Relaxed structures from a DFT study of a free-standing 0.86 nm thick (0001) film of Os (P63/mmc); 4 atomic layers

They can include metastable forms, forms that only their symmetry keeps from distorting, and reference structures, such as a clean host or a free molecule. Many lattices were held, and may come from another functional.

A film (4 Os atoms), relaxed in PBEsol:
4
Lattice="2.7405 0 0 1.3703 2.3734 0 0 0 21.5" pbc="T T F"
Os 2.741 1.582 7.584
Os 1.37 0.791 9.674
Os 2.741 1.582 11.826
Os 1.37 0.791 13.916

A film (4 Os atoms), relaxed in r2SCAN:
4
Lattice="2.7405 0 0 1.3703 2.3734 0 0 0 21.5" pbc="T T F"
Os 2.741 1.582 7.578
Os 1.37 0.791 9.663
Os 2.741 1.582 11.837
Os 1.37 0.791 13.922
